Relaxed crystal structures

NaGaOSe (Pmc21), relaxed in r2SCAN+rVV10:
{"group": "Pmc2_1", "cell": {"a": 3.795, "b": 7.291, "c": 5.682}, "sites": [["Na", "2a", 0, 0.2203, 0], ["Ga", "2b", 0.5, 0.3852, 0.4069], ["O", "2b", 0.5, 0.4018, 0.0795], ["Se", "2a", 0, 0.1967, 0.507]]}

SeO2 (Pbca), relaxed in r2SCAN+rVV10:
{"group": "Pbca", "cell": {"a": 10.944, "b": 5.956, "c": 5.165}, "sites": [["Se", "8c", 0.112, 0.0744, 0.2937], ["O", "8c", 0.9671, 0.1327, 0.2772], ["O", "8c", 0.1775, 0.2177, 0.0224]]}

NaGaOSe (P-62m), relaxed in r2SCAN:
{"group": "P-62m", "cell": {"a": 9.294, "c": 3.847}, "sites": [["Na", "3f", 0.3299, 0, 0], ["Ga", "3g", 0.7958, 0, 0.5], ["O", "3g", 0.1912, 0, 0.5], ["Se", "3f", 0.6406, 0, 0]]}

NaGaOSe (P63/m), relaxed in r2SCAN:
{"group": "P6_3/m", "cell": {"a": 13.967, "c": 3.761}, "sites": [["Na", "6h", 0.3452, 0.8989, 0.25], ["Ga", "6h", 0.4724, 0.7981, 0.75], ["O", "6h", 0.3406, 0.7971, 0.75], ["Se", "6h", 0.5862, 0.8992, 0.25]]}

NaGaOSe (R3m), relaxed in r2SCAN:
{"group": "R3m", "cell": {"a": 15.731, "c": 3.806}, "sites": [["Na", "9b", 0.1144, 0.8856, 0], ["Ga", "9b", 0.9305, 0.0695, 0.4909], ["O", "9b", 0.0651, 0.9349, 0.4961], ["Se", "9b", 0.8766, 0.1234, -0.009]]}

NaGaOSe (P63/m), relaxed in r2SCAN+rVV10:
{"group": "P6_3/m", "cell": {"a": 13.841, "c": 3.745}, "sites": [["Na", "6h", 0.3443, 0.8999, 0.25], ["Ga", "6h", 0.4736, 0.7989, 0.75], ["O", "6h", 0.3411, 0.7983, 0.75], ["Se", "6h", 0.5891, 0.9002, 0.25]]}
